Relaxed structures: Fd-3m Ge(110) on P42/mnm Bi2MgO6(110)

3 cells of Ge(110) on 1 of Bi2MgO6(110), with [1-1-2] along [1-10]; the film is strained by −0.4% and −1.5% in the plane and +0.8% along its normal. The learned potential PET-MAD placed the film on the substrate, for up to three pairs of terminations. DFT then relaxed up to 6 Å on each side of the interface, with the rest of the substrate held and the rest of the film rigid, and the same atoms of each slab alone.

The interface (Bi28Ge66H6Mg14O84), relaxed in r2SCAN+rVV10:
198
Lattice="6.825 0 0 0 9.7636 0 0 0 60.48" pbc="T T F"
O 3.411 0 7.171
O 3.395 3.241 7.276
O 3.41 6.523 7.272
O 1.311 4.885 8.342
O 5.515 4.88 8.348
O 5.57 1.603 8.436
O 5.568 8.167 8.45
O 1.261 1.596 8.46
Bi 3.416 1.639 8.454
Mg 3.411 4.882 8.453
Bi 3.414 8.125 8.454
O 1.259 8.166 8.455
Mg 0 0.001 8.728
Bi 0.006 3.227 8.704
Bi 6.824 6.538 8.702
O 3.411 3.244 9.909
O 3.414 6.515 9.907
O 3.42 9.762 9.854
O 6.821 0 10.706
O 6.822 3.287 10.73
O 6.823 6.475 10.729
O 2.086 1.603 12.008
O 4.739 1.604 12.01
Bi 3.412 3.255 12.003
O 2.055 4.881 12.029
O 4.766 4.881 12.03
Bi 3.41 6.508 12.001
O 2.085 8.159 12.01
O 4.739 8.157 12.012
Mg 3.412 9.762 11.971
Bi 0 1.624 12.072
Mg 6.822 4.881 12.07
Bi 0 8.14 12.072
O 0 3.273 13.335
O 0 6.491 13.335
O 0 0 13.374
O 3.413 0 14.087
O 3.413 3.273 14.126
O 3.413 6.491 14.126
Mg 0 0 15.437
O 1.311 1.609 15.437
Bi 3.413 1.628 15.437
O 5.514 1.609 15.437
Bi 0 3.253 15.437
O 1.35 4.882 15.437
Mg 3.413 4.882 15.437
O 5.475 4.882 15.437
Bi 0 6.51 15.437
Bi 3.413 8.135 15.437
O 1.311 8.155 15.437
O 5.514 8.155 15.437
O 3.413 3.273 16.747
O 3.413 6.491 16.747
O 3.413 0 16.787
O 0 0 17.499
O 0 3.273 17.538
O 0 6.491 17.538
Mg 3.413 0 18.849
Bi 0 1.628 18.849
O 2.102 1.609 18.849
O 4.723 1.609 18.849
Bi 3.413 3.253 18.849
Mg 0 4.882 18.849
O 2.062 4.882 18.849
O 4.763 4.882 18.849
Bi 3.413 6.51 18.849
Bi 0 8.135 18.849
O 2.102 8.155 18.849
O 4.723 8.155 18.849
O 0 0 20.199
O 0 3.273 20.16
O 0 6.491 20.16
O 3.413 0 20.912
O 3.413 3.273 20.951
O 3.413 6.491 20.951
Mg 0 0 22.262
O 1.311 1.609 22.262
Bi 3.413 1.628 22.262
O 5.514 1.609 22.262
Bi 0 3.253 22.262
O 1.35 4.882 22.262
Mg 3.413 4.882 22.262
O 5.475 4.882 22.262
Bi 0 6.51 22.262
Bi 3.413 8.135 22.262
O 1.311 8.155 22.262
O 5.514 8.155 22.262
O 3.413 0 23.612
O 3.413 3.273 23.572
O 3.413 6.491 23.572
O 0 0 24.324
O 0 3.273 24.364
O 0 6.491 24.364
Bi 3.409 3.281 25.639
Bi 3.425 6.5 25.644
Bi 0.006 8.129 25.647
Mg 3.421 9.747 25.639
Bi 0.026 1.635 25.667
O 2.124 1.613 25.697
Mg 0.004 4.879 25.704
O 2.057 4.899 25.655
O 4.779 4.882 25.656
O 2.103 8.13 25.707
O 4.739 8.138 25.686
O 4.732 1.634 25.848
O 6.823 0.004 27.042
O 0.045 6.521 27.038
O 0.018 3.194 27.118
O 3.311 3.414 27.715
O 3.38 9.657 27.69
O 3.545 6.447 27.773
Bi 3.716 1.713 28.822
Bi 3.528 8.082 28.985
Mg 0.407 9.682 28.991
O 1.669 1.506 29.059
O 5.545 4.806 29.122
Mg 3.532 4.897 29.115
Bi 6.79 6.476 29.099
Bi 0.359 3.229 29.195
O 1.504 4.969 29.158
O 5.593 8.24 29.172
O 1.478 8.068 29.374
O 6.423 0.751 30.56
O 3.433 3.426 30.594
O 3.603 6.497 30.565
O 3.613 9.636 30.969
Ge 5.146 0.699 31.68
Ge 0.207 6.162 31.862
Ge 4.418 3.001 31.967
Ge 2.561 6.707 31.991
Ge 6.717 3.785 32.06
Ge 2.876 9.026 32.563
Ge 5.453 9.209 33.803
Ge 1.093 0.261 33.889
Ge 1.081 2.713 33.918
Ge 5.812 6.779 33.911
Ge 3.547 5.879 34.039
Ge 3.373 3.489 34.078
Ge 2.264 9.282 35.943
Ge 4.578 0.272 35.957
Ge 4.593 2.693 35.999
Ge 0.029 3.566 35.959
Ge 0.082 6.012 35.96
Ge 2.363 6.838 35.954
Ge 1.184 0.293 37.971
Ge 1.169 2.735 37.971
Ge 3.459 3.548 37.971
Ge 3.444 5.989 37.971
Ge 5.734 6.803 37.971
Ge 5.719 9.244 37.971
Ge 4.596 0.293 39.987
Ge 4.581 2.735 39.988
Ge 0.046 3.548 39.987
Ge 0.031 5.989 39.988
Ge 2.321 6.803 39.987
Ge 2.306 9.244 39.988
Ge 1.184 0.293 42.004
Ge 1.169 2.735 42.004
Ge 3.459 3.548 42.004
Ge 3.444 5.989 42.004
Ge 5.734 6.803 42.004
Ge 5.719 9.244 42.004
Ge 4.596 0.293 44.021
Ge 4.581 2.735 44.021
Ge 0.046 3.548 44.021
Ge 0.031 5.989 44.021
Ge 2.321 6.803 44.021
Ge 2.306 9.244 44.021
Ge 1.184 0.293 46.037
Ge 1.169 2.735 46.038
Ge 3.459 3.548 46.037
Ge 3.444 5.989 46.038
Ge 5.734 6.803 46.037
Ge 5.719 9.244 46.038
Ge 4.598 0.292 48.051
Ge 4.582 2.734 48.051
Ge 0.048 3.547 48.051
Ge 0.032 5.989 48.051
Ge 2.323 6.801 48.051
Ge 2.307 9.243 48.051
Ge 1.185 0.292 50.065
Ge 1.166 2.735 50.068
Ge 3.46 3.546 50.065
Ge 3.441 5.99 50.068
Ge 5.735 6.801 50.065
Ge 5.716 9.244 50.068
Ge 4.584 0.302 52.061
Ge 4.589 2.724 52.06
Ge 0.034 3.556 52.061
Ge 0.039 5.979 52.06
Ge 2.309 6.811 52.061
Ge 2.314 9.234 52.06
H 0.801 3.026 53.286
H 3.82 3.253 53.284
H 3.076 6.281 53.286
H 6.095 6.508 53.284
H 5.351 9.535 53.286
H 1.545 9.762 53.284

The strained slab of Fd-3m Ge(110) alone (Ge66H6), relaxed in r2SCAN+rVV10:
72
Lattice="6.825 0 0 0 9.7636 0 0 0 35.84" pbc="T T F"
Ge 4.334 2.858 7.084
Ge 6.609 6.113 7.084
Ge 2.059 9.367 7.084
Ge 4.2 0.521 7.864
Ge 6.475 3.776 7.864
Ge 1.925 7.03 7.864
Ge 1.209 0.282 9.378
Ge 1.17 2.732 9.44
Ge 3.484 3.536 9.378
Ge 3.445 5.987 9.44
Ge 5.759 6.791 9.378
Ge 5.72 9.241 9.44
Ge 4.564 2.741 11.438
Ge 0.014 5.995 11.438
Ge 2.289 9.25 11.438
Ge 4.586 0.297 11.471
Ge 0.036 3.551 11.471
Ge 2.311 6.806 11.471
Ge 1.182 0.289 13.474
Ge 1.167 2.73 13.474
Ge 3.457 3.543 13.474
Ge 3.442 5.984 13.474
Ge 5.732 6.798 13.474
Ge 5.717 9.239 13.474
Ge 4.594 0.289 15.491
Ge 4.58 2.73 15.491
Ge 0.044 3.543 15.491
Ge 0.029 5.984 15.491
Ge 2.319 6.798 15.491
Ge 2.304 9.239 15.491
Ge 1.182 0.289 17.507
Ge 1.167 2.73 17.508
Ge 3.457 3.543 17.507
Ge 3.442 5.984 17.508
Ge 5.732 6.798 17.507
Ge 5.717 9.239 17.508
Ge 4.594 0.289 19.524
Ge 4.58 2.73 19.524
Ge 0.044 3.543 19.524
Ge 0.029 5.984 19.524
Ge 2.319 6.798 19.524
Ge 2.304 9.239 19.524
Ge 1.182 0.289 21.54
Ge 1.167 2.73 21.541
Ge 3.457 3.543 21.54
Ge 3.442 5.984 21.541
Ge 5.732 6.798 21.54
Ge 5.717 9.239 21.541
Ge 4.596 0.287 23.554
Ge 4.58 2.729 23.554
Ge 0.046 3.542 23.554
Ge 0.03 5.984 23.554
Ge 2.321 6.796 23.554
Ge 2.305 9.239 23.554
Ge 1.183 0.287 25.568
Ge 1.164 2.731 25.571
Ge 3.458 3.542 25.568
Ge 3.439 5.985 25.571
Ge 5.733 6.796 25.568
Ge 5.714 9.24 25.571
Ge 4.582 0.297 27.564
Ge 4.588 2.72 27.563
Ge 0.032 3.552 27.564
Ge 0.037 5.974 27.563
Ge 2.307 6.806 27.564
Ge 2.312 9.229 27.563
H 0.799 3.021 28.789
H 3.818 3.249 28.787
H 3.074 6.276 28.789
H 6.093 6.503 28.787
H 5.349 9.53 28.789
H 1.543 9.758 28.787
